Relaxed surfaces of Pd2Rh2O8Cs (Cmcm)

Miller indices refer to the conventional cell with roughly a = 6.1 Å, b = 10.6 Å, c = 14.2 Å. A slab's termination, or an adsorbate's site, needn't be the most stable one. Unless it was free, the lattice is the bulk crystal's, which may come from another functional.

A (001) slab with O added as an adsorbate (4 Cs, 33 O, 8 Pd and 8 Rh atoms, net moment 3.2 μB), relaxed in RPBE with the first 43 atoms held:
53
Lattice="6.2254 0 0 -0.0138 10.7907 0 0 0 31.2345" pbc="T T F"
Cs 0.042 3.628 7.342
O 1.544 9.897 9.648
O 0.003 1.804 9.653
O 3.101 1.806 9.673
O 1.551 4.496 9.679
O 4.667 4.501 9.658
O 3.111 7.184 9.654
O 6.208 7.175 9.684
O 4.648 9.886 9.679
Pd 1.549 8.093 10.631
Rh 4.655 8.09 10.627
Rh 3.095 10.787 10.625
Pd 6.21 10.783 10.646
Rh 1.558 2.694 10.669
Pd 4.662 2.695 10.664
Rh -0.006 5.402 10.671
Pd 3.106 5.401 10.663
O 1.566 0.893 11.625
O 4.651 0.89 11.642
O 0.008 3.6 11.627
O 4.659 6.305 11.637
O 3.112 9 11.593
O 6.207 8.986 11.631
O 3.104 3.587 11.666
O 1.547 6.299 11.654
Cs 3.078 1.788 14.369
Cs 6.183 7.183 14.365
O 1.554 0.909 17.098
O 4.667 0.903 17.08
O 0.006 3.605 17.141
O 3.101 3.591 17.103
O 1.531 6.285 17.093
O 4.671 6.288 17.109
O 3.113 8.995 17.107
O 6.21 8.983 17.069
Pd 0 0.006 18.071
Rh 3.113 0.006 18.063
Rh 1.549 2.695 18.107
Pd 4.669 2.698 18.104
Pd 3.104 5.387 18.088
Rh 6.214 5.391 18.11
Pd 1.543 8.091 18.07
Rh 4.664 8.089 18.066
O 3.095 1.782 19.034
O 1.544 4.49 19.05
O 0.008 1.794 19.077
O 4.664 4.501 19.085
O 3.107 7.199 19.074
O 6.211 7.198 19.069
O 1.551 9.905 19.058
O 4.64 9.868 19.145
O 4.652 9.817 20.519
Cs 1.232 8.58 21.594

A (001) slab with O added as an adsorbate (4 Cs, 33 O, 8 Pd and 8 Rh atoms, net moment 3.3 μB), relaxed in RPBE with the first 43 atoms held:
53
Lattice="6.2254 0 0 -0.0138 10.7907 0 0 0 31.2345" pbc="T T F"
Cs 0.042 3.628 7.342
O 1.544 9.897 9.648
O 0.003 1.804 9.653
O 3.101 1.806 9.673
O 1.551 4.496 9.679
O 4.667 4.501 9.658
O 3.111 7.184 9.654
O 6.208 7.175 9.684
O 4.648 9.886 9.679
Pd 1.549 8.093 10.631
Rh 4.655 8.09 10.627
Rh 3.095 10.787 10.625
Pd 6.21 10.783 10.646
Rh 1.558 2.694 10.669
Pd 4.662 2.695 10.664
Rh -0.006 5.402 10.671
Pd 3.106 5.401 10.663
O 1.566 0.893 11.625
O 4.651 0.89 11.642
O 0.008 3.6 11.627
O 4.659 6.305 11.637
O 3.112 9 11.593
O 6.207 8.986 11.631
O 3.104 3.587 11.666
O 1.547 6.299 11.654
Cs 3.078 1.788 14.369
Cs 6.183 7.183 14.365
O 1.554 0.909 17.098
O 4.667 0.903 17.08
O 0.006 3.605 17.141
O 3.101 3.591 17.103
O 1.531 6.285 17.093
O 4.671 6.288 17.109
O 3.113 8.995 17.107
O 6.21 8.983 17.069
Pd 0 0.006 18.071
Rh 3.113 0.006 18.063
Rh 1.549 2.695 18.107
Pd 4.669 2.698 18.104
Pd 3.104 5.387 18.088
Rh 6.214 5.391 18.11
Pd 1.543 8.091 18.07
Rh 4.664 8.089 18.066
O 3.102 1.78 19.035
O 1.54 4.487 19.049
O 4.645 9.889 19.041
O 0.004 1.789 19.077
O 4.666 4.498 19.085
O 3.112 7.197 19.066
O 1.557 9.9 19.067
O 6.198 7.217 19.184
O 6.212 7.335 20.548
Cs 3.181 8.677 21.53

A (001) slab with Cl added as an adsorbate (1 Cl, 4 Cs, 32 O, 8 Pd and 8 Rh atoms, net moment 4.2 μB), relaxed in RPBE with the first 43 atoms held:
53
Lattice="6.2254 0 0 -0.0138 10.7907 0 0 0 31.2345" pbc="T T F"
Cs 0.042 3.628 7.342
O 1.544 9.897 9.648
O 0.003 1.804 9.653
O 3.101 1.806 9.673
O 1.551 4.496 9.679
O 4.667 4.501 9.658
O 3.111 7.184 9.654
O 6.208 7.175 9.684
O 4.648 9.886 9.679
Pd 1.549 8.093 10.631
Rh 4.655 8.09 10.627
Rh 3.095 10.787 10.625
Pd 6.21 10.783 10.646
Rh 1.558 2.694 10.669
Pd 4.662 2.695 10.664
Rh -0.006 5.402 10.671
Pd 3.106 5.401 10.663
O 1.566 0.893 11.625
O 4.651 0.89 11.642
O 0.008 3.6 11.627
O 4.659 6.305 11.637
O 3.112 9 11.593
O 6.207 8.986 11.631
O 3.104 3.587 11.666
O 1.547 6.299 11.654
Cs 3.078 1.788 14.369
Cs 6.183 7.183 14.365
O 1.554 0.909 17.098
O 4.667 0.903 17.08
O 0.006 3.605 17.141
O 3.101 3.591 17.103
O 1.531 6.285 17.093
O 4.671 6.288 17.109
O 3.113 8.995 17.107
O 6.21 8.983 17.069
Pd 0 0.006 18.071
Rh 3.113 0.006 18.063
Rh 1.549 2.695 18.107
Pd 4.669 2.698 18.104
Pd 3.104 5.387 18.088
Rh 6.214 5.391 18.11
Pd 1.543 8.091 18.07
Rh 4.664 8.089 18.066
O 3.098 1.779 19.03
O 1.539 4.488 19.04
O 6.203 7.196 19.029
O 1.554 9.897 19.048
O 4.642 9.884 19.008
O 0.007 1.792 19.069
O 4.664 4.502 19.078
O 3.11 7.201 19.059
Cs 2.716 8.824 22.274
Cl 5.828 8.854 23.5

A (001) slab (4 Cs, 32 O, 8 Pd and 8 Rh atoms, net moment 3.5 μB), relaxed in RPBE with the first 43 atoms held:
52
Lattice="6.2254 0 0 -0.0138 10.7907 0 0 0 31.2345" pbc="T T F"
Cs 0.042 3.628 7.342
O 1.544 9.897 9.648
O 0.003 1.804 9.653
O 3.101 1.806 9.673
O 1.551 4.496 9.679
O 4.667 4.501 9.658
O 3.111 7.184 9.654
O 6.208 7.175 9.684
O 4.648 9.886 9.679
Pd 1.549 8.093 10.631
Rh 4.655 8.09 10.627
Rh 3.095 10.787 10.625
Pd 6.21 10.783 10.646
Rh 1.558 2.694 10.669
Pd 4.662 2.695 10.664
Rh -0.006 5.402 10.671
Pd 3.106 5.401 10.663
O 1.566 0.893 11.625
O 4.651 0.89 11.642
O 0.008 3.6 11.627
O 4.659 6.305 11.637
O 3.112 9 11.593
O 6.207 8.986 11.631
O 3.104 3.587 11.666
O 1.547 6.299 11.654
Cs 3.078 1.788 14.369
Cs 6.183 7.183 14.365
O 1.554 0.909 17.098
O 4.667 0.903 17.08
O 0.006 3.605 17.141
O 3.101 3.591 17.103
O 1.531 6.285 17.093
O 4.671 6.288 17.109
O 3.113 8.995 17.107
O 6.21 8.983 17.069
Pd 0 0.006 18.071
Rh 3.113 0.006 18.063
Rh 1.549 2.695 18.107
Pd 4.669 2.698 18.104
Pd 3.104 5.387 18.088
Rh 6.214 5.391 18.11
Pd 1.543 8.091 18.07
Rh 4.664 8.089 18.066
O 0.005 1.788 19.081
O 3.101 1.779 19.051
O 1.543 4.491 19.056
O 4.663 4.501 19.087
O 3.108 7.201 19.083
O 6.207 7.202 19.061
O 1.548 9.896 19.077
O 4.657 9.891 19.056
Cs 3.153 9.033 21.398
